Relaxed structures: Pm-3m CuAu3(111) on P3121 GaAsO4(0001)

3 cells of CuAu3(111) on 4 of GaAsO4(0001), with [11-2] along [11-20]; the film is strained by +0.6% and +0.6% in the plane and −0.3% along its normal. The learned potential PET-MAD placed the film on the substrate, for up to three pairs of terminations. DFT then relaxed up to 6 Å on each side of the interface, with the rest of the substrate held and the rest of the film rigid, and the same atoms of each slab alone.

The interface (20 As, 45 Au, 15 Cu, 20 Ga and 80 O atoms), relaxed in r2SCAN+rVV10:
180
Lattice="9.8516 0 0 -4.9258 8.5318 0 0 0 43.2" pbc="T T F"
O 6.333 0.177 7.025
O -1.092 4.409 7.046
O 3.401 0.29 7.126
O 5.836 4.568 7.117
Ga 4.884 1.26 7.49
Ga -2.513 5.527 7.535
O 3.99 2.813 7.699
O -3.388 7.112 7.673
As 4.757 4.162 8.375
As -2.621 8.44 8.36
O 7.692 2.402 8.552
As -1.06 3.639 8.603
O 0.313 6.69 8.555
As 1.414 7.931 8.592
O 1.197 1.102 8.763
O 3.653 5.365 8.754
O 5.53 0.827 9.282
O -1.85 5.084 9.31
O 0.428 3.595 9.407
O 2.881 7.892 9.421
O 5.507 3.789 9.823
O -1.879 8.075 9.818
Ga 1.314 2.188 10.271
Ga 6.362 2.224 10.278
Ga -1.047 6.506 10.279
Ga 3.776 6.475 10.252
O 3.01 2.49 10.908
O 5.469 6.767 10.916
O 7.967 2.643 11.035
O 0.563 6.897 11.033
O 0.49 1.626 11.814
O 2.954 5.91 11.797
O 5.454 1.761 11.882
O -1.933 6.029 11.88
As -1.092 1.891 12.297
As 3.834 1.891 12.297
As -3.555 6.157 12.297
As 1.371 6.157 12.297
O 3.218 0.372 12.711
O 8.143 0.372 12.711
O 0.755 4.638 12.711
O 5.681 4.638 12.711
O -1.329 2.879 13.654
O 3.597 2.879 13.654
O -3.792 7.145 13.654
O 1.134 7.145 13.654
Ga 2.199 0 14.201
Ga 7.125 0 14.201
Ga -0.264 4.266 14.201
Ga 4.662 4.266 14.201
O 1.134 1.387 14.748
O 6.06 1.387 14.748
O -1.329 5.652 14.748
O 3.597 5.652 14.748
O 0.755 3.894 15.692
O 5.681 3.894 15.692
O -1.708 8.16 15.692
O 3.218 8.16 15.692
As 1.371 2.375 16.105
As 6.297 2.375 16.105
As -1.092 6.641 16.105
As 3.834 6.641 16.105
O 2.995 2.601 16.518
O 7.921 2.601 16.518
O 0.532 6.867 16.518
O 5.458 6.867 16.518
O 0.634 1.676 17.462
O 5.559 1.676 17.462
O -1.829 5.941 17.462
O 3.097 5.941 17.462
Ga -1.099 1.904 18.009
Ga 3.826 1.904 18.009
Ga -3.562 6.17 18.009
Ga 1.363 6.17 18.009
O 3.158 0.289 18.556
O 8.084 0.289 18.556
O 0.695 4.555 18.556
O 5.621 4.555 18.556
O -1.287 2.972 19.499
O 3.639 2.972 19.499
O -3.75 7.238 19.499
O 1.176 7.238 19.499
As 2.184 0 19.913
As 7.11 0 19.913
As -0.279 4.266 19.913
As 4.647 4.266 19.913
O 6.085 1.28 20.272
O 3.61 5.519 20.34
O 1.239 1.31 20.408
O -1.261 5.555 20.375
O 5.665 3.982 21.226
O 3.157 8.22 21.245
O 0.703 3.971 21.251
O -1.768 8.232 21.256
Ga 6.365 2.374 21.711
Ga 3.764 6.598 21.825
Ga -0.995 6.682 21.802
Ga 1.489 2.436 21.855
O 8.146 2.4 22.133
O 5.562 6.769 22.177
O 0.662 7.1 22.403
O 3.132 2.943 22.492
O 5.537 1.743 23.212
O -1.925 5.985 23.321
O 0.582 1.732 23.387
O 2.958 6.032 23.371
As 8.67 1.775 23.621
As 6.204 6.238 23.639
As 3.987 2.129 23.73
As 1.352 6.36 23.779
O 3.136 0.685 23.98
O 0.577 4.849 23.965
O 8.247 0.32 24.216
O 5.709 4.789 24.24
O -1.528 3.036 24.712
O -3.838 7.493 24.749
Ga -1.077 4.857 24.806
Ga 1.523 0.789 24.928
O 4.062 2.946 25.206
O 1.097 7.248 25.172
Cu 5.311 4.282 26.148
Au 2.401 2.539 26.811
Au 2.854 8.349 26.828
Au -2.223 5.495 26.921
Au 5.192 1.183 27.035
Au 7.579 2.672 27.031
Au 2.816 5.434 27.011
Cu 0.247 6.903 26.951
Cu 0.271 1.11 27.108
Au 0.186 4.16 27.097
Au 5.16 6.845 27.054
Au -2.093 8.337 27.122
Au 8.522 1.117 29.235
Au 3.63 3.876 29.162
Au 6.053 5.347 29.232
Cu 3.603 6.836 29.242
Au 1.17 8.212 29.216
Cu 3.618 1.145 29.321
Au 6.066 2.53 29.301
Au 1.133 2.573 29.291
Cu -1.354 3.952 29.338
Au 1.216 5.396 29.325
Au -1.3 6.781 29.276
Au -3.774 8.198 29.348
Au 1.948 1.127 31.548
Cu 6.874 1.127 31.548
Au -0.515 2.549 31.548
Au 4.411 2.549 31.548
Cu 1.948 3.971 31.548
Au 6.874 3.971 31.548
Au -0.515 5.393 31.548
Au 4.411 5.393 31.548
Cu -2.978 6.815 31.548
Au 1.948 6.815 31.548
Au -0.515 8.237 31.548
Au 4.411 8.237 31.548
Au 5.243 1.129 33.832
Au 7.691 2.543 33.833
Au 2.765 2.558 33.832
Au 0.317 3.973 33.832
Au -2.161 5.402 33.832
Au 2.765 5.387 33.833
Au 5.243 6.817 33.832
Au -2.161 8.231 33.833
Au 2.765 8.246 33.832
Cu 0.3 1.131 33.856
Cu 5.226 3.975 33.856
Cu 0.3 6.819 33.856
Cu 3.593 1.135 36.017
Cu -1.333 3.979 36.017
Cu 3.593 6.823 36.017
Au 8.54 1.132 36.189
Au 1.116 2.535 36.188
Au 6.042 2.573 36.188
Au 3.614 3.976 36.189
Au 1.116 5.417 36.188
Au 6.042 5.379 36.188
Au -1.312 6.82 36.189
Au 1.116 8.223 36.188
Au -3.81 8.261 36.188

The strained slab of Pm-3m CuAu3(111) alone (45 Au and 15 Cu atoms), relaxed in r2SCAN+rVV10:
60
Lattice="9.8516 0 0 -4.9258 8.5318 0 0 0 22.4" pbc="T T F"
Au 5.242 1.195 6.594
Au 2.819 2.595 6.594
Au 7.746 2.644 6.591
Au 0.316 4.039 6.594
Au -2.107 5.439 6.594
Au 2.821 5.488 6.591
Au 5.242 6.883 6.594
Au -2.105 8.332 6.591
Au 2.819 8.283 6.594
Cu 0.344 1.197 6.773
Cu 5.27 4.041 6.773
Cu 0.344 6.885 6.773
Cu 3.62 1.188 8.911
Au 8.534 1.189 8.927
Au 1.16 2.613 8.924
Au 6.092 2.599 8.927
Cu -1.306 4.032 8.911
Au 3.608 4.033 8.927
Au 1.166 5.442 8.927
Au 6.086 5.457 8.924
Au -1.318 6.877 8.927
Cu 3.62 6.875 8.911
Au -3.76 8.286 8.927
Au 1.16 8.301 8.924
Au 1.972 1.177 11.199
Cu 6.898 1.177 11.199
Au -0.491 2.599 11.199
Au 4.435 2.599 11.199
Cu 1.972 4.021 11.199
Au 6.898 4.021 11.199
Au -0.491 5.443 11.199
Au 4.435 5.443 11.199
Cu -2.954 6.865 11.199
Au 1.972 6.865 11.199
Au -0.491 8.287 11.199
Au 4.435 8.287 11.199
Cu 0.324 1.18 13.507
Au 5.267 1.179 13.483
Au 2.789 2.608 13.482
Au 7.715 2.593 13.483
Au 0.341 4.023 13.483
Cu 5.25 4.024 13.507
Au 2.789 5.437 13.483
Au -2.136 5.451 13.482
Cu 0.325 6.868 13.507
Au 5.267 6.867 13.483
Au -2.136 8.281 13.483
Au 2.789 8.295 13.482
Cu 3.617 1.185 15.667
Cu -1.309 4.028 15.667
Cu 3.617 6.872 15.667
Au 8.564 1.181 15.839
Au 1.14 2.584 15.839
Au 6.066 2.623 15.838
Au 3.638 4.025 15.839
Au 6.066 5.428 15.839
Au 1.14 5.466 15.838
Au -1.288 6.869 15.839
Au -3.786 8.31 15.838
Au 1.14 8.272 15.839
